Relaxed structures: Fm-3m BaF2(111) on Pnma MoO3(100)

5 cells of BaF2(111) on 6 of MoO3(100), with [1-21] along [001]; the film is strained by +3.5% and +1.7% in the plane and −2.0% along its normal. The learned potential PET-MAD placed the film on the substrate, for up to three pairs of terminations. DFT then relaxed up to 6 Å on each side of the interface, with the rest of the substrate held and the rest of the film rigid, and the same atoms of each slab alone.

The interface (30 Ba, 60 F, 36 Mo and 108 O atoms), relaxed in r2SCAN+rVV10:
234
Lattice="0 7.8029 0 -11.0606 -3.9015 0 0 0 56" pbc="T T F"
O -10.141 0.112 7.529
O -6.455 0.112 7.529
O -2.768 0.112 7.529
O -10.141 4.014 7.529
O -6.455 4.014 7.529
O -2.768 4.014 7.529
Mo -10.141 0.282 9.186
Mo -6.454 0.282 9.186
Mo -2.768 0.282 9.186
Mo -10.141 4.184 9.186
Mo -6.454 4.184 9.186
Mo -2.768 4.184 9.186
O -10.143 -1.886 9.402
O -6.456 -1.886 9.402
O -10.143 2.015 9.402
O -6.456 2.015 9.402
O -2.769 2.015 9.402
O -2.769 5.917 9.402
O -8.299 -0.015 9.727
O -4.612 -0.015 9.727
O -0.925 -0.015 9.727
O -8.299 3.886 9.727
O -4.612 3.886 9.727
O -0.925 3.886 9.727
O -10.143 0.001 11.564
O -6.456 0.001 11.564
O -2.77 0.001 11.564
O -10.143 3.903 11.564
O -6.456 3.903 11.564
O -2.77 3.903 11.564
O -8.3 -2.022 11.863
O -8.3 1.88 11.863
O -4.614 1.88 11.863
O -0.927 1.88 11.863
O -4.614 5.781 11.863
O -0.927 5.781 11.863
Mo -8.297 -0.292 12.091
Mo -4.61 -0.292 12.091
Mo -0.923 -0.292 12.091
Mo -8.297 3.609 12.091
Mo -4.61 3.609 12.091
Mo -0.923 3.609 12.091
O -8.296 -0.134 13.756
O -4.609 -0.134 13.756
O -0.922 -0.134 13.756
O -8.296 3.767 13.756
O -4.609 3.767 13.756
O -0.922 3.767 13.756
O -10.139 -2.085 14.351
O -6.452 -2.085 14.351
O -10.139 1.817 14.351
O -6.452 1.817 14.351
O -2.765 1.817 14.351
O -2.765 5.718 14.351
Mo -10.139 -2.25 16.017
Mo -6.452 -2.25 16.017
Mo -10.139 1.651 16.017
Mo -6.452 1.651 16.017
Mo -2.765 1.651 16.017
Mo -2.765 5.553 16.017
O -10.139 -0.082 16.239
O -6.452 -0.082 16.239
O -2.765 -0.082 16.239
O -10.139 3.819 16.239
O -6.452 3.819 16.239
O -2.765 3.819 16.239
O -8.296 -1.951 16.547
O -8.296 1.95 16.547
O -4.609 1.95 16.547
O -0.922 1.95 16.547
O -4.609 5.852 16.547
O -0.922 5.852 16.547
O -10.139 -1.95 18.368
O -6.452 -1.95 18.368
O -10.139 1.951 18.368
O -6.452 1.951 18.368
O -2.765 1.951 18.368
O -2.765 5.852 18.368
O -8.296 0.082 18.676
O -4.609 0.082 18.676
O -0.922 0.082 18.676
O -8.296 3.984 18.676
O -4.609 3.984 18.676
O -0.922 3.984 18.676
Mo -8.296 -1.651 18.898
Mo -8.296 2.25 18.898
Mo -4.609 2.25 18.898
Mo -0.922 2.25 18.898
Mo -4.609 6.152 18.898
Mo -0.922 6.152 18.898
O -8.296 -1.817 20.564
O -8.296 2.085 20.564
O -4.609 2.085 20.564
O -0.922 2.085 20.564
O -4.609 5.986 20.564
O -0.922 5.986 20.564
O -10.139 0.134 21.159
O -6.452 0.134 21.159
O -2.765 0.134 21.159
O -10.139 4.035 21.159
O -6.452 4.035 21.159
O -2.765 4.035 21.159
Mo -10.14 0.301 22.822
Mo -6.447 0.301 22.822
Mo -2.76 0.301 22.822
Mo -10.137 4.203 22.821
Mo -6.456 4.203 22.822
Mo -2.771 4.202 22.822
O -10.139 -1.87 23.04
O -6.449 -1.87 23.041
O -10.139 2.031 23.042
O -6.452 2.031 23.043
O -2.768 2.031 23.042
O -2.764 5.932 23.043
O -8.296 3.913 23.348
O -8.294 -0.005 23.353
O -4.604 0.001 23.355
O -0.92 0.009 23.351
O -4.612 3.907 23.354
O -0.925 3.898 23.354
O -10.139 -0.009 25.159
O -6.449 -0.006 25.17
O -2.761 0.005 25.192
O -10.137 3.912 25.195
O -6.454 3.911 25.196
O -2.768 3.9 25.181
O -8.295 1.879 25.429
O -0.921 5.78 25.448
O -4.61 1.877 25.489
O -4.606 5.776 25.522
O -8.295 -2.032 25.571
O -0.922 1.871 25.556
Mo -8.294 -0.286 25.696
Mo -4.602 -0.289 25.715
Mo -0.915 -0.3 25.731
Mo -8.297 3.597 25.734
Mo -4.615 3.608 25.725
Mo -0.924 3.615 25.702
O -8.301 -0.019 27.342
O -0.901 -0.202 27.395
O -4.606 -0.095 27.371
O -8.305 3.669 27.399
O -4.622 3.759 27.386
O -0.912 3.858 27.352
F -8.082 -2.003 29.423
F -10.295 1.893 29.387
F -5.903 1.895 29.393
F -1.475 1.897 29.416
F -3.638 5.798 29.407
Ba -10.303 -3.318 30.166
Ba -8.091 0.602 30.205
Ba -3.67 0.593 30.184
Ba -5.875 4.489 30.172
Ba -1.451 4.5 30.198
F -10.305 -0.721 31.034
F -5.87 -0.718 31.033
F -8.093 3.192 31.037
F -3.675 3.186 31.034
F -1.446 7.092 31.036
F -10.302 -3.306 32.782
F -8.09 0.599 32.818
F -3.666 0.598 32.798
F -5.877 4.498 32.788
F -1.453 4.5 32.811
Ba -10.302 -0.714 33.659
Ba -5.876 -0.713 33.658
Ba -8.09 3.194 33.659
Ba -3.668 3.191 33.658
Ba -1.452 7.094 33.659
F -8.089 -2.019 34.498
F -10.302 1.882 34.498
F -5.877 1.882 34.498
F -1.453 1.882 34.498
F -3.665 5.784 34.498
F -10.302 -0.706 36.3
F -5.878 -0.706 36.3
F -8.09 3.196 36.3
F -3.665 3.196 36.3
F -1.453 7.097 36.3
Ba -8.089 -2.013 37.14
Ba -10.302 1.889 37.14
Ba -5.877 1.889 37.14
Ba -1.453 1.889 37.14
Ba -3.665 5.79 37.14
F -10.302 -3.32 37.98
F -8.089 0.582 37.98
F -3.665 0.582 37.98
F -5.877 4.483 37.98
F -1.453 4.483 37.98
F -8.09 -2.006 39.781
F -10.302 1.895 39.781
F -5.878 1.895 39.781
F -1.453 1.895 39.781
F -3.665 5.797 39.781
Ba -10.302 -3.313 40.621
Ba -8.089 0.588 40.621
Ba -3.665 0.588 40.621
Ba -5.877 4.49 40.621
Ba -1.453 4.49 40.621
F -10.302 -0.719 41.461
F -5.877 -0.719 41.461
F -8.089 3.183 41.461
F -3.665 3.183 41.461
F -1.453 7.084 41.461
F -10.302 -3.307 43.263
F -8.09 0.595 43.263
F -3.665 0.595 43.263
F -5.878 4.496 43.263
F -1.453 4.496 43.263
Ba -10.308 -0.714 44.116
Ba -5.883 -0.714 44.116
Ba -8.095 3.188 44.116
Ba -3.671 3.188 44.116
Ba -1.459 7.089 44.116
F -8.088 -2.018 44.974
F -10.301 1.883 44.974
F -5.876 1.883 44.974
F -1.452 1.883 44.974
F -3.664 5.784 44.974
F -10.302 -0.712 46.737
F -5.878 -0.712 46.737
F -8.09 3.189 46.737
F -3.665 3.189 46.737
F -1.453 7.091 46.737
Ba -8.092 -2.02 47.587
Ba -10.305 1.881 47.587
Ba -5.88 1.881 47.587
Ba -1.456 1.881 47.587
Ba -3.668 5.783 47.587
F -10.3 -3.317 48.333
F -8.088 0.584 48.333
F -3.664 0.584 48.333
F -5.876 4.486 48.333
F -1.452 4.486 48.333

The strained slab of Fm-3m BaF2(111) alone (30 Ba and 60 F atoms), relaxed in r2SCAN+rVV10:
90
Lattice="0 7.8029 0 -11.0606 -3.9015 0 0 0 32" pbc="T T F"
F -5.874 1.889 6.548
F -3.663 5.793 6.549
F -8.089 -2.011 6.55
F -10.298 1.888 6.553
F -1.45 1.89 6.551
Ba -10.303 -3.312 7.295
Ba -8.091 0.588 7.295
Ba -3.667 0.589 7.294
Ba -5.88 4.491 7.293
Ba -1.454 4.491 7.296
F -10.299 -0.72 8.149
F -5.876 -0.718 8.145
F -8.084 3.185 8.143
F -3.663 3.185 8.145
F -1.449 7.083 8.145
F -10.299 -3.305 9.906
F -8.087 0.601 9.904
F -3.663 0.599 9.906
F -5.875 4.5 9.906
F -1.451 4.5 9.906
Ba -10.301 -0.706 10.763
Ba -5.876 -0.711 10.766
Ba -8.089 3.195 10.765
Ba -3.665 3.192 10.765
Ba -1.451 7.095 10.765
F -8.085 -2.016 11.617
F -10.297 1.886 11.617
F -5.873 1.886 11.617
F -1.449 1.886 11.617
F -3.661 5.787 11.617
F -10.298 -0.702 13.419
F -5.873 -0.702 13.419
F -8.086 3.2 13.419
F -3.661 3.2 13.419
F -1.449 7.101 13.419
Ba -8.085 -2.009 14.259
Ba -10.297 1.892 14.259
Ba -5.873 1.892 14.259
Ba -1.449 1.893 14.259
Ba -3.661 5.794 14.259
F -10.297 -3.316 15.099
F -8.085 0.585 15.099
F -3.661 0.585 15.099
F -5.873 4.487 15.099
F -1.449 4.487 15.099
F -8.086 -2.002 16.901
F -10.298 1.899 16.901
F -5.873 1.899 16.901
F -1.449 1.899 16.901
F -3.661 5.801 16.901
Ba -10.297 -3.309 17.741
Ba -8.085 0.592 17.741
Ba -3.661 0.592 17.741
Ba -5.873 4.494 17.741
Ba -1.449 4.493 17.741
F -10.297 -0.715 18.581
F -5.873 -0.715 18.581
F -8.085 3.186 18.581
F -3.661 3.186 18.581
F -1.449 7.088 18.581
F -10.298 -3.303 20.382
F -8.086 0.599 20.382
F -3.661 0.599 20.382
F -5.873 4.5 20.382
F -1.449 4.5 20.382
Ba -10.304 -0.71 21.235
Ba -5.879 -0.71 21.235
Ba -8.091 3.192 21.235
Ba -3.667 3.192 21.235
Ba -1.455 7.093 21.235
F -8.084 -2.015 22.093
F -10.296 1.887 22.093
F -5.872 1.887 22.093
F -1.448 1.887 22.093
F -3.66 5.788 22.093
F -10.298 -0.708 23.856
F -5.873 -0.708 23.856
F -8.085 3.193 23.856
F -3.661 3.193 23.856
F -1.449 7.095 23.856
Ba -8.088 -2.016 24.706
Ba -10.3 1.885 24.706
Ba -5.876 1.885 24.706
Ba -1.452 1.885 24.706
Ba -3.664 5.787 24.706
F -10.296 -3.314 25.452
F -8.084 0.588 25.452
F -3.66 0.588 25.452
F -5.872 4.489 25.452
F -1.448 4.489 25.452
